Relaxed surfaces of Ti5Sn2 (C2/m)

Miller indices refer to the conventional cell with roughly a = 9.6 Å, b = 3.7 Å, c = 6.9 Å, beta = 96.2°. A slab's termination, or an adsorbate's site, needn't be the most stable one. Unless it was free, the lattice is the bulk crystal's, which may come from another functional.

A (112) slab (10 Sn and 25 Ti atoms), relaxed in PBEsol:
35
Lattice="5.1762 0 0 2.0505 9.9478 0 0 0 24.3811" pbc="T T F"
Sn 2.986 2.341 7.139
Sn 2.574 8.061 7.081
Ti 5.506 3.817 7.505
Ti 2.782 5.251 7.514
Ti 0.365 0.93 7.594
Ti 5.245 6.549 7.566
Ti 5.115 9.417 7.59
Ti 1.391 2.468 9.624
Ti 3.796 3.94 9.653
Ti 3.992 1.087 9.788
Sn 1.143 5.304 9.822
Ti 3.697 6.75 9.801
Ti 6.172 8.189 9.814
Sn 3.563 9.618 9.899
Sn 5 2.831 12.046
Ti 2.481 1.403 12.104
Ti 2.41 4.218 12.141
Ti 0 0 12.191
Ti 4.817 5.73 12.24
Sn 2.227 7.117 12.335
Ti 4.745 8.544 12.277
Sn 3.664 0.33 14.482
Ti 1.054 1.758 14.567
Ti 3.53 3.198 14.58
Sn 6.084 4.644 14.559
Ti 3.235 8.861 14.593
Ti 3.431 6.007 14.728
Ti 5.836 7.48 14.757
Ti 2.112 0.531 16.791
Ti 1.981 3.399 16.815
Ti 6.861 9.018 16.788
Ti 4.444 4.696 16.867
Ti 1.72 6.131 16.876
Sn 4.24 7.607 17.242
Sn 4.652 1.887 17.301

A (31-1) slab (10 Sn and 25 Ti atoms), relaxed in PBEsol:
35
Lattice="7.4087 0 0 -3.3078 7.0766 0 0 0 24.1687" pbc="T T F"
Sn 0.926 1.286 7.137
Sn 1.68 4.54 7.232
Ti -0.387 6.416 7.448
Ti 5.563 0.418 7.494
Ti 3.603 2.405 7.521
Ti -1.177 3.412 7.521
Ti 4.36 5.416 7.531
Ti -0.024 0.078 9.588
Ti 2.654 0.964 9.705
Ti 0.697 3.027 9.684
Ti 3.39 4.07 9.728
Ti 1.401 6.143 9.715
Sn 5.356 1.993 9.791
Sn -1.276 5.148 9.804
Ti -0.176 1.622 12.028
Ti 0.563 4.721 12.01
Ti 4.564 0.656 12.084
Sn 2.499 2.582 12.093
Sn 3.322 5.806 12.075
Ti -1.411 6.766 12.141
Ti 5.258 3.667 12.158
Sn -0.311 3.24 14.365
Ti 2.432 4.318 14.44
Sn 0.465 6.395 14.378
Ti 6.475 0.347 14.464
Ti 4.42 2.245 14.454
Ti -2.285 5.361 14.485
Ti 1.744 1.234 14.581
Ti 1.461 2.972 16.638
Ti -0.41 4.976 16.647
Ti 2.218 5.983 16.647
Ti 3.566 0.893 16.674
Ti 6.208 1.972 16.721
Sn 4.141 3.848 16.937
Sn 0.794 0.025 17.032

A (001) slab (4 Sn and 10 Ti atoms), relaxed in PBEsol:
14
Lattice="3.7481 0 0 -1.874 4.825 0 0 0 27.2744" pbc="T T F"
Ti 1.874 3.764 7.636
Sn 1.874 0.949 8.233
Ti 0 2.859 9.314
Ti 1.874 4.802 10.207
Ti 1.874 1.923 11.128
Sn 0 3.872 12.129
Ti 0 1.097 13.117
Ti 1.874 3.016 14.158
Sn 1.874 0.242 15.146
Ti 0 2.19 16.146
Ti 1.874 4.136 17.067
Ti 1.874 1.254 17.96
Sn 0 3.164 19.041
Ti 0 0.349 19.638

A (401) slab (10 Sn and 25 Ti atoms), relaxed in PBEsol:
35
Lattice="3.7481 0 0 -1.874 14.9968 0 0 0 23.628" pbc="T T F"
Sn 0 2.333 7.265
Sn 0 6.613 7.407
Ti 1.874 4.425 7.473
Ti 1.874 0.179 7.562
Ti 1.874 8.759 7.57
Ti 0 10.917 7.56
Ti 1.874 13.031 7.642
Ti 0 4.469 9.493
Ti 1.874 2.329 9.567
Ti 1.874 6.559 9.61
Ti 0 8.643 9.609
Sn 1.874 10.852 9.631
Ti 0 12.985 9.586
Sn 0 0.136 9.735
Sn 1.874 4.403 11.699
Ti 1.874 12.936 11.726
Ti 0 2.205 11.775
Ti 0 6.493 11.814
Ti 1.874 0.05 11.902
Sn 1.874 8.584 11.929
Ti 0 10.782 11.853
Sn 0 12.85 13.893
Ti 0 0.001 14.042
Sn 1.874 2.135 13.997
Ti 0 4.343 14.019
Ti 1.874 6.427 14.018
Ti 0 8.517 14.135
Ti 1.874 10.657 14.061
Ti 0 14.952 15.986
Ti 0 2.07 16.068
Ti 1.874 4.228 16.058
Ti 1.874 12.808 16.066
Sn 0 6.374 16.221
Ti 1.874 8.562 16.155
Sn 0 10.653 16.363
